Relaxed structures from a DFT study of an adlayer of atomic O on Si-terminated C54-TiSi2(111)

They can include metastable forms and reference structures, such as a clean host or a free molecule. Learned potentials proposed many of the starting structures, and made any amorphous part.

A slab (O25Si48Ti24), relaxed in rev-vdW-DF2 with the first 30 atoms held:
97
Lattice="11.8869 0 0 -3.2621 11.4608 0 0 0 22.5" pbc="T T F"
Si 0.07 2.651 6
Si 6.014 2.651 6
Si 2.945 6.471 6
Si 8.889 6.471 6
Si -0.123 10.292 6
Si 5.82 10.292 6
Si 3.042 1.896 6.934
Si 8.986 1.896 6.934
Si -0.026 5.716 6.934
Si 5.917 5.716 6.934
Si 2.849 9.536 6.934
Si 8.792 9.536 6.934
Ti 5.072 0.384 7.256
Ti 11.016 0.384 7.256
Ti 2.004 4.204 7.256
Ti 7.947 4.204 7.256
Ti -1.065 8.024 7.256
Ti 4.879 8.024 7.256
Ti -0.968 3.448 8.19
Ti 4.975 3.448 8.19
Ti 1.907 7.269 8.19
Ti 7.85 7.269 8.19
Ti -1.162 11.089 8.19
Ti 4.782 11.089 8.19
Si 1.062 1.936 8.512
Si 7.005 1.936 8.512
Si 3.937 5.757 8.512
Si 9.88 5.757 8.512
Si 0.868 9.577 8.512
Si 6.812 9.577 8.512
Si 4.053 1.188 9.417
Si 9.907 1.195 9.416
Si 6.869 4.994 9.439
Si 0.97 5.082 9.396
Si -2.141 8.821 9.372
Si 3.84 8.923 9.502
Si 2.858 3.4 9.558
Si 5.663 7.224 9.593
Si 8.915 3.448 9.765
Si -0.141 7.294 9.793
Si 2.823 11.11 9.8
Si 8.602 11.161 9.767
Si 5.701 10.384 10.527
Si 0.042 2.709 10.574
Si 8.77 6.41 10.62
Si -0.293 10.275 10.558
Si 5.908 2.53 10.731
Si 2.717 6.508 10.69
Ti 4.795 4.889 10.938
Ti 7.73 8.719 10.938
Ti 2.039 1.132 10.961
Ti -1.006 4.97 10.995
Ti 1.791 8.873 11.142
Ti 8.19 1.273 11.404
Ti 1.953 4.228 11.732
Ti 7.671 4.112 11.841
Ti 4.788 0.337 11.861
Ti -1.442 8.058 11.991
Ti 4.956 8.497 11.991
O 6.685 7.596 12.225
Si 10.2 2.894 12.306
O 8.97 9.351 12.26
O 3.761 3.985 12.399
O 3.178 1.356 12.641
Si 1.255 6.584 12.66
Si -2.171 10.813 12.658
O 9.603 4.467 12.843
Si 6.082 6.13 12.819
O 0.357 5.107 12.891
Si 8.96 6.022 12.987
O 0.46 8.047 13.005
O 8.722 0.38 13.139
O 3.207 8.629 13.181
Si 5.957 2.033 13.317
O 7.406 2.735 13.292
Si 0.583 9.794 13.433
O 5.951 0.403 13.467
Si 3.42 2.769 13.451
O 11.808 0.055 13.624
O -1.979 7.113 13.642
O 5.619 9.339 13.613
O 7.486 5.624 13.653
O -1.001 10.136 13.716
O -0.687 2.806 13.812
O 1.908 3.266 13.866
O 2.301 6.303 13.937
Ti 10.358 0.989 14.059
O 5.001 6.552 14.059
Si 0.437 3.985 14.34
Si 3.566 7.257 14.261
Si 5.161 10.699 14.34
O 4.774 2.644 14.359
Si 3.096 9.65 14.722
O 1.468 9.845 14.837
O 6.187 11.457 15.383
O 3.45 8.23 15.562
O 0.254 4.603 15.718

A slab (O25Si48Ti24), relaxed in rev-vdW-DF2 with the first 30 atoms held:
97
Lattice="11.8869 0 0 -3.2621 11.4608 0 0 0 22.5" pbc="T T F"
Si 0.07 2.651 6
Si 6.014 2.651 6
Si 2.945 6.471 6
Si 8.889 6.471 6
Si -0.123 10.292 6
Si 5.82 10.292 6
Si 3.042 1.896 6.934
Si 8.986 1.896 6.934
Si -0.026 5.716 6.934
Si 5.917 5.716 6.934
Si 2.849 9.536 6.934
Si 8.792 9.536 6.934
Ti 5.072 0.384 7.256
Ti 11.016 0.384 7.256
Ti 2.004 4.204 7.256
Ti 7.947 4.204 7.256
Ti -1.065 8.024 7.256
Ti 4.879 8.024 7.256
Ti -0.968 3.448 8.19
Ti 4.975 3.448 8.19
Ti 1.907 7.269 8.19
Ti 7.85 7.269 8.19
Ti -1.162 11.089 8.19
Ti 4.782 11.089 8.19
Si 1.062 1.936 8.512
Si 7.005 1.936 8.512
Si 3.937 5.757 8.512
Si 9.88 5.757 8.512
Si 0.868 9.577 8.512
Si 6.812 9.577 8.512
Si 3.977 1.202 9.399
Si 9.954 1.224 9.411
Si 0.947 5.057 9.403
Si 6.886 4.996 9.486
Si -2.166 8.824 9.451
Si 3.832 8.88 9.465
Si 2.844 3.426 9.64
Si 5.67 7.134 9.57
Si 8.873 3.47 9.677
Si -0.136 7.302 9.717
Si 2.704 11.081 9.661
Si 8.616 11.117 9.749
Si -0.121 2.691 10.522
Si 5.655 10.253 10.528
Si 5.822 2.67 10.597
Si 2.796 6.622 10.558
Si -0.38 10.27 10.643
Si 8.808 6.387 10.672
Ti 1.902 1.166 11.017
Ti 7.916 1.283 11.037
Ti 4.709 4.951 11.042
Ti 1.817 8.99 11.034
Ti -0.839 5.036 11.179
Ti 7.777 8.816 11.316
O 6.697 7.281 11.746
Ti 4.874 0.443 11.767
Ti 7.701 3.991 11.899
Ti 1.863 4.315 11.886
Ti -1.271 7.912 11.923
Ti 10.909 0.601 11.997
Ti 4.855 8.103 12.022
O 5.628 11.285 11.991
Si 10.005 2.929 12.279
Si 1.204 6.798 12.298
O 3.328 1.362 12.502
O 3.685 3.956 12.486
O 0.839 0.455 12.735
O 9.146 9.244 12.676
Si -1.663 10.481 12.709
O 0.166 4.453 12.832
Si 6.592 5.961 12.774
O 6.471 0.849 12.906
O 4.896 6.196 12.912
O 0.694 8.302 12.942
O 6.308 9.123 13.014
O 9.479 4.421 13.092
Si 9.065 6.01 13.281
Si 6.093 2.349 13.407
Si 0.942 9.933 13.445
O 10.994 2.276 13.498
Si 3.374 2.686 13.489
O 2.183 6.087 13.463
O -1.575 6.94 13.607
O 7.253 3.366 13.729
Si 6.168 10.631 13.694
Si 3.488 9.627 13.815
O 1.838 2.962 13.9
O -0.584 10.33 13.949
O 7.63 6.332 14.043
O 3.885 8.017 14.061
Si 0.201 3.413 14.214
Si 3.673 6.348 14.219
O 4.745 2.444 14.347
O 4.685 10.555 14.462
O 2.065 9.893 14.644
O 4.051 5.435 15.383
O -0.164 3.937 15.597

A slab (O25Si48Ti24), relaxed in rev-vdW-DF2 with the first 30 atoms held:
97
Lattice="11.8869 0 0 -3.2621 11.4608 0 0 0 22.5" pbc="T T F"
Si 0.07 2.651 6
Si 6.014 2.651 6
Si 2.945 6.471 6
Si 8.889 6.471 6
Si -0.123 10.292 6
Si 5.82 10.292 6
Si 3.042 1.896 6.934
Si 8.986 1.896 6.934
Si -0.026 5.716 6.934
Si 5.917 5.716 6.934
Si 2.849 9.536 6.934
Si 8.792 9.536 6.934
Ti 5.072 0.384 7.256
Ti 11.016 0.384 7.256
Ti 2.004 4.204 7.256
Ti 7.947 4.204 7.256
Ti -1.065 8.024 7.256
Ti 4.879 8.024 7.256
Ti -0.968 3.448 8.19
Ti 4.975 3.448 8.19
Ti 1.907 7.269 8.19
Ti 7.85 7.269 8.19
Ti -1.162 11.089 8.19
Ti 4.782 11.089 8.19
Si 1.062 1.936 8.512
Si 7.005 1.936 8.512
Si 3.937 5.757 8.512
Si 9.88 5.757 8.512
Si 0.868 9.577 8.512
Si 6.812 9.577 8.512
Si 9.977 1.232 9.413
Si 0.937 5.061 9.426
Si -2.171 8.828 9.441
Si 3.767 8.859 9.409
Si 3.992 1.168 9.478
Si 6.89 5.043 9.474
Si 5.698 7.194 9.546
Si 2.833 3.416 9.62
Si 8.828 3.42 9.568
Si -0.141 7.315 9.697
Si 2.756 11.092 9.735
Si 8.583 11.088 9.738
Si -0.114 2.743 10.526
Si 5.572 10.137 10.527
Si 5.786 2.659 10.56
Si 8.784 6.338 10.609
Si 2.798 6.606 10.566
Si -0.296 10.341 10.744
Ti 1.881 1.175 10.984
Ti 4.713 4.979 11.025
Ti 1.811 8.959 10.993
Ti 7.961 1.305 11.085
Ti -0.818 5.158 11.269
Ti 7.765 8.617 11.28
Ti 7.824 4.064 11.764
Ti -1.27 7.927 11.848
Ti 5.037 0.321 11.948
Ti 1.887 4.309 11.898
O 6.737 7.052 11.928
Ti 5.002 7.93 11.915
O 5.731 11.224 11.973
Ti 10.924 0.672 12.173
Si 1.215 6.833 12.324
Si 9.965 3.035 12.397
O 3.731 3.896 12.397
O 0.914 0.419 12.658
O 9.105 9.146 12.65
O 6.813 1.17 12.819
Si -1.704 10.392 12.751
Si 3.185 2.318 12.893
Si 5.894 2.542 12.95
O 0.191 4.46 12.867
O 0.616 8.32 12.961
O 6.269 9.007 13.024
Si 6.563 5.736 13.093
O 4.901 6.121 13.091
O -1.605 6.472 13.169
Si 8.922 5.654 13.425
O 11.081 2.302 13.453
O 2.182 6.087 13.486
O 3.667 8.195 13.54
O 6.449 3.948 13.554
O 9.143 4.02 13.598
Si 0.771 9.979 13.565
Si 5.953 10.49 13.559
Si 3.219 9.816 13.705
O 4.571 1.904 13.765
O 1.9 2.894 13.784
O 7.248 11.325 13.918
O -0.778 10.217 14.103
Si 0.327 3.374 14.204
Si 3.61 6.604 14.233
O 7.635 6.223 14.302
O 4.544 10.547 14.362
O 1.925 9.84 14.753
O -0.011 3.848 15.613
O 3.961 6.327 15.685
